Relaxed crystal structures

NiC2O4 (P21/c), relaxed in HSE06:
{"group": "P2_1/c", "cell": {"a": 5.289, "b": 5.102, "c": 6.055, "beta": 119.89}, "sites": [["Ni", "2a", 0, 0, 0], ["C", "4e", 0.4522, 0.1154, 0.9062], ["O", "4e", 0.1952, 0.1976, 0.817], ["O", "4e", 0.3628, 0.7044, 0.6428]]}

Mg3NiO4 (Pm-3m), relaxed in HSE06:
{"group": "Pm-3m", "cell": {"a": 4.19}, "sites": [["Mg", "3c", 0, 0.5, 0.5], ["Ni", "1a", 0, 0, 0], ["O", "1b", 0.5, 0.5, 0.5], ["O", "3d", 0.5, 0, 0]]}

NaNiO2 (C2/m), relaxed in HSE06:
{"group": "C2/m", "cell": {"a": 5.344, "b": 2.805, "c": 5.593, "beta": 110.97}, "sites": [["Na", "2a", 0, 0, 0], ["Ni", "2d", 0, 0.5, 0.5], ["O", "4i", 0.2106, 0, 0.695]]}

Ni2GeO4 (Fd-3m), relaxed in HSE06:
{"group": "Fd-3m", "origin": 2, "cell": {"a": 8.229}, "sites": [["Ni", "16c", 0, 0, 0], ["Ge", "8b", 0.375, 0.375, 0.375], ["O", "32e", 0.2504, 0.2504, 0.2504]]}

NiGeO3 (R-3), relaxed in HSE06:
{"group": "R-3", "cell": {"a": 4.919, "c": 13.728}, "sites": [["Ni", "6c", 0, 0, 0.3549], ["Ge", "6c", 0, 0, 0.1533], ["O", "18f", 0.3148, 0.0217, 0.2434]]}
